Relaxed structures: Fm-3m Th(111) on P63/mmc Nb2GaC(0001)

3 cells of Th(111) on 4 of Nb2GaC(0001), with [11-2] along [11-20]; the film is strained by +1.7% and +1.7% in the plane and +1.2% along its normal. The learned potential PET-MAD placed the film on the substrate, for up to three pairs of terminations. DFT then relaxed up to 6 Å on each side of the interface, with the rest of the substrate held and the rest of the film rigid, and the same atoms of each slab alone.

The interface (C8Ga8Nb16Th12), relaxed in r2SCAN+rVV10:
44
Lattice="6.2523 0 0 -3.1261 5.4146 0 0 0 35.84" pbc="T T F"
Ga 0.003 1.801 6.67
Ga 3.129 1.801 6.67
Ga -1.56 4.508 6.67
Ga 1.566 4.508 6.67
Nb 1.561 0.902 8.772
Nb 4.687 0.902 8.772
Nb -0.002 3.61 8.772
Nb 3.124 3.61 8.772
C 3.123 0 9.997
C 6.249 0 9.997
C 1.56 2.707 9.997
C 4.686 2.707 9.997
Nb -0.003 1.805 11.222
Nb 3.124 1.805 11.222
Nb -1.566 4.512 11.222
Nb 1.56 4.512 11.222
Ga 1.563 0.902 13.384
Ga 4.689 0.902 13.384
Ga 0 3.61 13.384
Ga 3.126 3.61 13.384
Nb -0.004 1.81 15.543
Nb 3.123 1.805 15.548
Nb -1.572 4.52 15.55
Nb 1.56 4.513 15.541
C 6.238 0.008 16.776
C -1.569 2.722 16.78
C 1.582 2.698 16.779
C -0.013 5.407 16.786
Nb 1.548 0.886 18.018
Nb 4.649 0.924 17.976
Nb 0.031 3.586 17.969
Nb 3.136 3.634 18.018
Th 5.546 0.399 20.748
Th -0.902 4.098 20.745
Th 2.34 2.203 20.784
Th 1.321 0.463 23.629
Th 4.457 2.229 23.595
Th 1.283 4.06 23.584
Th 3.381 0.452 26.463
Th 0.255 2.257 26.463
Th 3.381 4.062 26.463
Th 5.466 0.464 29.23
Th 2.34 2.268 29.23
Th -0.786 4.073 29.23

The strained slab of Fm-3m Th(111) alone (Th12), relaxed in r2SCAN+rVV10:
12
Lattice="6.2523 0 0 -3.1261 5.4146 0 0 0 21.6" pbc="T T F"
Th 5.453 0.42 6.561
Th 2.327 2.225 6.561
Th -0.799 4.03 6.561
Th 1.285 0.416 9.388
Th 4.411 2.221 9.388
Th 1.285 4.026 9.388
Th 3.371 0.429 12.237
Th 0.245 2.234 12.237
Th 3.371 4.039 12.237
Th 5.455 0.441 15.004
Th 2.329 2.245 15.004
Th -0.797 4.05 15.004

The interface (C8Ga8Nb16Th12), relaxed in r2SCAN+rVV10:
44
Lattice="6.2523 0 0 -3.1261 5.4146 0 0 0 35.84" pbc="T T F"
Nb 0.003 1.804 6.789
Nb 3.129 1.804 6.789
Nb -1.56 4.512 6.789
Nb 1.566 4.512 6.789
C -1.56 2.706 7.952
C 1.566 2.706 7.952
C -3.123 5.413 7.952
C 0.003 5.413 7.952
Nb 1.567 0.903 9.163
Nb 4.693 0.903 9.163
Nb 0.004 3.61 9.163
Nb 3.13 3.61 9.163
Ga 0 1.805 11.325
Ga 3.126 1.805 11.325
Ga -1.563 4.512 11.325
Ga 1.563 4.512 11.325
Nb 1.569 0.905 13.476
Nb 4.686 0.899 13.476
Nb -0.003 3.616 13.477
Nb 3.127 3.613 13.485
C 3.125 0.001 14.722
C -1.552 2.733 14.704
C 1.581 2.689 14.703
C 3.096 5.413 14.703
Nb 0.001 1.809 15.89
Nb 3.176 1.811 15.927
Nb 1.535 4.464 15.937
Nb -1.599 4.56 15.937
Ga 5.092 0.554 18.128
Ga 1.726 1.294 18.132
Ga -0.443 3.545 18.134
Ga 3.134 3.566 18.12
Th 4.08 1.82 20.651
Th 1.165 3.64 20.655
Th -2.07 5.25 20.667
Th 0.015 1.764 23.552
Th 3.133 3.56 23.592
Th 0.011 5.373 23.608
Th 2.107 1.778 26.424
Th -1.019 3.583 26.424
Th 2.107 5.388 26.424
Th 4.192 1.79 29.19
Th 1.066 3.595 29.19
Th -2.06 5.4 29.19
